Relaxed structures: I41/amd Sn(101) on C2/m TaAs2(10-1)

6 cells of Sn(101) on 4 of TaAs2(10-1), with [13-1] along [111]; the film is strained by +2.7% and −0.9% in the plane and −0.6% along its normal. The learned potential PET-MAD placed the film on the substrate, for up to three pairs of terminations. DFT then relaxed up to 6 Å on each side of the interface, with the rest of the substrate held and the rest of the film rigid, and the same atoms of each slab alone.

The interface (As64Sn60Ta32), relaxed in r2SCAN+rVV10:
156
Lattice="3.4061 8.6994 0 -10.2184 8.6994 0 0 0 40.32" pbc="T T F"
As -6.813 8.261 6.771
As -3.407 8.261 6.771
As -0.001 8.261 6.771
As -6.813 16.96 6.771
As -3.41 3.187 7.242
As -0.004 3.187 7.242
As -6.816 11.886 7.242
As -3.41 11.886 7.242
Ta -8.522 10.029 7.943
Ta -5.116 10.029 7.943
Ta -1.71 10.029 7.943
Ta 1.696 10.029 7.943
Ta -5.113 7.108 8.487
Ta -1.707 7.108 8.487
Ta 1.7 7.108 8.487
Ta -5.113 15.807 8.487
As -3.405 5.057 8.809
As 0.001 5.057 8.809
As -6.811 13.756 8.809
As -3.405 13.756 8.809
As -0.004 0.095 9.674
As -6.817 8.794 9.674
As -3.41 8.794 9.674
As -0.004 8.794 9.674
As -1.704 2.545 10.302
As -8.517 11.244 10.302
As -5.111 11.244 10.302
As -1.704 11.244 10.302
As -5.112 6.249 10.97
As -1.706 6.249 10.97
As 1.701 6.249 10.97
As -5.112 14.949 10.97
Ta -3.408 4.282 11.461
Ta -0.002 4.282 11.461
Ta -6.815 12.982 11.461
Ta -3.408 12.982 11.461
Ta 0 1.329 12.047
Ta -6.812 10.028 12.047
Ta -3.406 10.028 12.047
Ta 0 10.028 12.047
As -8.515 8.058 12.58
As -5.109 8.058 12.58
As -1.703 8.058 12.58
As 1.703 8.058 12.58
As -1.703 3.064 13.225
As -8.515 11.764 13.225
As -5.109 11.764 13.225
As -1.703 11.764 13.225
As -3.406 5.495 13.936
As 0 5.495 13.936
As -6.812 14.194 13.936
As -3.406 14.194 13.936
As 0 0.502 14.581
As -6.812 9.201 14.581
As -3.406 9.201 14.581
As 0 9.201 14.581
Ta -5.109 7.231 15.114
Ta -1.703 7.231 15.114
Ta 1.703 7.231 15.114
Ta -5.109 15.93 15.114
Ta -1.701 4.276 15.696
Ta -8.518 12.978 15.669
Ta -5.112 12.973 15.665
Ta -1.697 12.97 15.684
As -0.012 2.32 16.204
As -6.827 11.012 16.185
As -3.408 11.017 16.2
As 0 11.014 16.224
As -6.811 6.004 16.834
As -6.812 14.709 16.848
As -3.41 6.007 16.857
As -0.002 6.015 16.859
As -8.524 8.451 17.511
As -5.116 8.459 17.512
As -1.713 8.473 17.537
As 1.706 8.457 17.545
As -8.489 12.166 18.244
As -5.156 12.178 18.232
As -1.682 3.498 18.332
As -1.712 12.183 18.298
Ta 0.027 1.473 18.694
Ta -6.84 10.159 18.68
Ta -3.457 10.196 18.704
Ta 0.008 10.193 18.734
Ta -6.802 7.23 19.213
Ta -3.446 7.235 19.259
Ta 0 7.255 19.271
Ta -6.791 15.909 19.265
As -5.136 5.351 19.934
As 1.697 5.362 19.937
As -5.045 14.047 19.885
As -1.718 5.388 19.965
As -8.496 8.906 20.422
As -5.16 8.956 20.434
As -1.756 8.976 20.354
As 1.746 8.978 20.446
Sn 0.798 2.853 21.233
Sn -4.125 11.732 21.191
Sn 0.014 11.28 21.534
Sn 0.222 6.654 22.193
Sn -6.782 14.836 22.193
Sn -3.69 6.966 22.294
Sn -6.741 11.831 22.519
Sn -6.696 7.697 22.564
Sn -2.016 13.106 22.657
Sn -1.315 4.202 22.765
Sn -0.259 0.43 22.975
Sn -1.405 9.051 23.044
Sn -7.764 9.82 24.64
Sn 1.702 5.562 24.805
Sn -3.952 14.329 24.797
Sn -2.766 5.658 24.944
Sn 1.092 9.969 24.935
Sn -3.392 10.054 24.931
Sn 0.159 3.077 25.447
Sn -5.592 11.927 25.43
Sn -5.056 7.607 25.483
Sn -1.064 11.937 25.514
Sn -6.252 16.124 25.471
Sn -0.464 7.471 25.58
Sn -1.594 4.687 27.566
Sn -6.704 9.037 27.566
Sn -2.162 9.037 27.566
Sn 2.379 9.037 27.566
Sn -7.271 13.386 27.566
Sn -2.73 13.386 27.566
Sn -3.86 6.6 28.245
Sn 0.682 6.6 28.245
Sn -8.969 10.95 28.245
Sn -4.427 10.95 28.245
Sn 0.114 10.95 28.245
Sn -4.995 15.3 28.245
Sn -0.386 3.681 30.464
Sn -5.495 8.03 30.464
Sn -0.954 8.03 30.464
Sn -6.063 12.38 30.464
Sn -1.521 12.38 30.464
Sn -6.63 16.73 30.464
Sn -2.682 5.629 30.959
Sn 1.859 5.629 30.959
Sn -7.791 9.978 30.959
Sn -3.25 9.978 30.959
Sn 1.292 9.978 30.959
Sn -3.817 14.328 30.959
Sn 0.796 2.667 33.139
Sn -4.313 7.017 33.139
Sn 0.229 7.017 33.139
Sn -4.88 11.367 33.139
Sn -0.339 11.367 33.139
Sn -5.448 15.716 33.139
Sn -1.443 4.567 33.544
Sn -6.552 8.916 33.544
Sn -2.01 8.916 33.544
Sn 2.531 8.916 33.544
Sn -7.12 13.266 33.544
Sn -2.578 13.266 33.544

The strained slab of I41/amd Sn(101) alone (Sn60), relaxed in r2SCAN+rVV10:
60
Lattice="3.4061 8.6994 0 -10.2184 8.6994 0 0 0 25.6" pbc="T T F"
Sn -4.09 6.731 7.344
Sn 0.453 6.727 7.34
Sn -9.198 11.075 7.341
Sn -4.658 11.08 7.345
Sn -0.116 11.079 7.342
Sn -5.224 15.427 7.343
Sn -1.215 4.263 7.547
Sn -6.327 8.617 7.542
Sn -1.782 8.614 7.546
Sn 2.757 8.613 7.547
Sn -6.896 12.965 7.544
Sn -2.352 12.966 7.543
Sn -2.724 5.586 9.775
Sn 1.817 5.587 9.774
Sn -7.833 9.935 9.774
Sn -3.291 9.935 9.774
Sn 1.25 9.936 9.774
Sn -3.859 14.284 9.774
Sn 0.021 3.237 10.3
Sn -5.09 7.588 10.299
Sn -0.548 7.588 10.299
Sn -5.657 11.937 10.3
Sn -1.116 11.938 10.298
Sn -6.224 16.286 10.301
Sn -1.614 4.649 12.462
Sn -6.723 8.998 12.462
Sn -2.182 8.998 12.462
Sn 2.36 8.998 12.462
Sn -7.291 13.348 12.462
Sn -2.75 13.348 12.462
Sn -3.879 6.562 13.141
Sn 0.662 6.562 13.141
Sn -8.989 10.912 13.141
Sn -4.447 10.912 13.141
Sn 0.094 10.912 13.141
Sn -5.015 15.261 13.141
Sn -0.406 3.642 15.36
Sn -5.515 7.992 15.36
Sn -0.973 7.992 15.36
Sn -6.082 12.341 15.36
Sn -1.541 12.341 15.36
Sn -6.65 16.691 15.36
Sn -2.702 5.59 15.855
Sn 1.839 5.59 15.855
Sn -7.811 9.94 15.855
Sn -3.27 9.94 15.855
Sn 1.272 9.94 15.855
Sn -3.837 14.289 15.855
Sn 0.777 2.629 18.034
Sn -4.332 6.979 18.034
Sn 0.209 6.979 18.034
Sn -4.9 11.328 18.034
Sn -0.359 11.328 18.034
Sn -5.468 15.678 18.034
Sn -1.463 4.528 18.439
Sn -6.572 8.878 18.439
Sn -2.03 8.878 18.439
Sn 2.511 8.878 18.439
Sn -7.139 13.228 18.439
Sn -2.598 13.228 18.439
